Relaxed structures: K2Li2ZrTe4

In K2Li2ZrTe4, every Zr atom was replaced by Ti, Sn or Hf. Each began in the structure of K2Li2ZrTe4, and the atoms and the lattice relaxed within its symmetry.

K2Li2ZrTe4 (C222), relaxed in optB88-vdW (VASP):
{"group": "C222", "cell": {"a": 6.503, "b": 14.386, "c": 6.492}, "sites": [["K", "4k", 0.25, 0.25, 0.2507], ["Li", "2a", 0, 0, 0], ["Li", "2c", 0, 0.5, 0.5], ["Te", "8l", 0.2447, 0.3902, 0.7554], ["Zr", "2b", 0, 0.5, 0]]}

K2Li2ZrTe4 (C222), relaxed in r2SCAN+D3(BJ)-ATM (our DFT code):
{"group": "C222", "cell": {"a": 6.501, "b": 14.385, "c": 6.488}, "sites": [["K", "4k", 0.25, 0.25, 0.2506], ["Li", "2a", 0, 0, 0], ["Li", "2c", 0, 0.5, 0.5], ["Te", "8l", 0.2435, 0.391, 0.7564], ["Zr", "2b", 0, 0.5, 0]]}

K2Li2ZrTe4 (C222), relaxed in rev-vdW-DF2 (CP2K):
{"group": "C222", "cell": {"a": 6.537, "b": 14.379, "c": 6.527}, "sites": [["K", "4k", 0.25, 0.25, 0.2463], ["Li", "2a", 0, 0, 0], ["Li", "2c", 0, 0.5, 0.5], ["Te", "8l", 0.2441, 0.3901, 0.7557], ["Zr", "2b", 0, 0.5, 0]]}

K2Li2TiTe4 (C222), relaxed in PBEsol (our DFT code):
{"group": "C222", "cell": {"a": 6.418, "b": 13.895, "c": 6.396}, "sites": [["K", "4k", 0.25, 0.25, 0.2516], ["Li", "2a", 0, 0, 0], ["Li", "2c", 0, 0.5, 0.5], ["Te", "8l", 0.234, 0.3917, 0.7661], ["Ti", "2b", 0, 0.5, 0]]}

K2Li2TiTe4 (C222), relaxed in r2SCAN+D3(BJ)-ATM (our DFT code):
{"group": "C222", "cell": {"a": 6.426, "b": 14.099, "c": 6.401}, "sites": [["K", "4k", 0.25, 0.25, 0.2528], ["Li", "2a", 0, 0, 0], ["Li", "2c", 0, 0.5, 0.5], ["Te", "8l", 0.2342, 0.3926, 0.7657], ["Ti", "2b", 0, 0.5, 0]]}

K2Li2TiTe4 (C222), relaxed in rev-vdW-DF2 (CP2K):
{"group": "C222", "cell": {"a": 6.463, "b": 14.116, "c": 6.44}, "sites": [["K", "4k", 0.25, 0.25, 0.2501], ["Li", "2a", 0, 0, 0], ["Li", "2c", 0, 0.5, 0.5], ["Te", "8l", 0.2347, 0.3917, 0.7652], ["Ti", "2b", 0, 0.5, 0]]}

K2Li2SnTe4 (C222), relaxed in PBEsol (our DFT code):
{"group": "C222", "cell": {"a": 6.471, "b": 14.451, "c": 6.446}, "sites": [["K", "4k", 0.25, 0.25, 0.2275], ["Li", "2a", 0, 0, 0], ["Li", "2c", 0, 0.5, 0.5], ["Sn", "2b", 0, 0.5, 0], ["Te", "8l", 0.2406, 0.3865, 0.7564]]}

K2Li2SnTe4 (C222), relaxed in r2SCAN+D3(BJ)-ATM (our DFT code):
{"group": "C222", "cell": {"a": 6.465, "b": 14.622, "c": 6.438}, "sites": [["K", "4k", 0.25, 0.25, 0.2314], ["Li", "2a", 0, 0, 0], ["Li", "2c", 0, 0.5, 0.5], ["Sn", "2b", 0, 0.5, 0], ["Te", "8l", 0.2414, 0.3882, 0.7561]]}

K2Li2SnTe4 (C222), relaxed in rev-vdW-DF2 (CP2K):
{"group": "C222", "cell": {"a": 6.53, "b": 14.667, "c": 6.507}, "sites": [["K", "4k", 0.25, 0.25, 0.2253], ["Li", "2a", 0, 0, 0], ["Li", "2c", 0, 0.5, 0.5], ["Sn", "2b", 0, 0.5, 0], ["Te", "8l", 0.2428, 0.386, 0.7537]]}

K2Li2HfTe4 (C222), relaxed in PBEsol (our DFT code):
{"group": "C222", "cell": {"a": 6.477, "b": 14.188, "c": 6.465}, "sites": [["Hf", "2b", 0, 0.5, 0], ["K", "4k", 0.25, 0.25, 0.2481], ["Li", "2a", 0, 0, 0], ["Li", "2c", 0, 0.5, 0.5], ["Te", "8l", 0.2417, 0.3905, 0.7581]]}

K2Li2HfTe4 (C222), relaxed in optB88-vdW (VASP):
{"group": "C222", "cell": {"a": 6.493, "b": 14.381, "c": 6.48}, "sites": [["Hf", "2b", 0, 0.5, 0], ["K", "4k", 0.25, 0.25, 0.2501], ["Li", "2a", 0, 0, 0], ["Li", "2c", 0, 0.5, 0.5], ["Te", "8l", 0.2429, 0.3906, 0.757]]}

K2Li2HfTe4 (C222), relaxed in r2SCAN+D3(BJ)-ATM (our DFT code):
{"group": "C222", "cell": {"a": 6.49, "b": 14.376, "c": 6.476}, "sites": [["Hf", "2b", 0, 0.5, 0], ["K", "4k", 0.25, 0.25, 0.2502], ["Li", "2a", 0, 0, 0], ["Li", "2c", 0, 0.5, 0.5], ["Te", "8l", 0.2416, 0.3914, 0.7582]]}

K2Li2HfTe4 (C222), relaxed in rev-vdW-DF2 (CP2K):
{"group": "C222", "cell": {"a": 6.525, "b": 14.37, "c": 6.513}, "sites": [["Hf", "2b", 0, 0.5, 0], ["K", "4k", 0.25, 0.25, 0.2456], ["Li", "2a", 0, 0, 0], ["Li", "2c", 0, 0.5, 0.5], ["Te", "8l", 0.242, 0.3906, 0.7576]]}
